Relaxed structures: P-3m1 La2O3(0001) on P-3m1 CaZn2P2(0001)

1 cell of La2O3(0001) on 1 of CaZn2P2(0001), with [1-210] along [11-20]; the film is strained by +2.0% and +2.0% in the plane and −2.6% along its normal. The learned potential PET-MAD placed the film on the substrate, for up to three pairs of terminations. DFT then relaxed up to 6 Å on each side of the interface, with the rest of the substrate held and the rest of the film rigid, and the same atoms of each slab alone.

The strained slab of P-3m1 La2O3(0001) alone (6 La and 9 O atoms), relaxed in r2SCAN+rVV10:
15
Lattice="4.0037 0 0 -2.0019 3.4673 0 0 0 30.24" pbc="T T F"
O -0.004 2.304 7.188
La 1.997 1.159 7.745
O 1.997 3.447 9.205
La -0.003 2.309 10.636
O 1.996 1.148 11.26
O -0.006 2.306 13.048
La 1.996 1.15 13.673
O 1.996 3.461 15.119
La -0.007 2.306 16.566
O 1.995 1.15 17.191
O -0.006 2.309 18.953
La 1.997 1.147 19.596
O 3.993 0.001 21.036
La 0 2.299 22.533
O 2 1.147 23.11
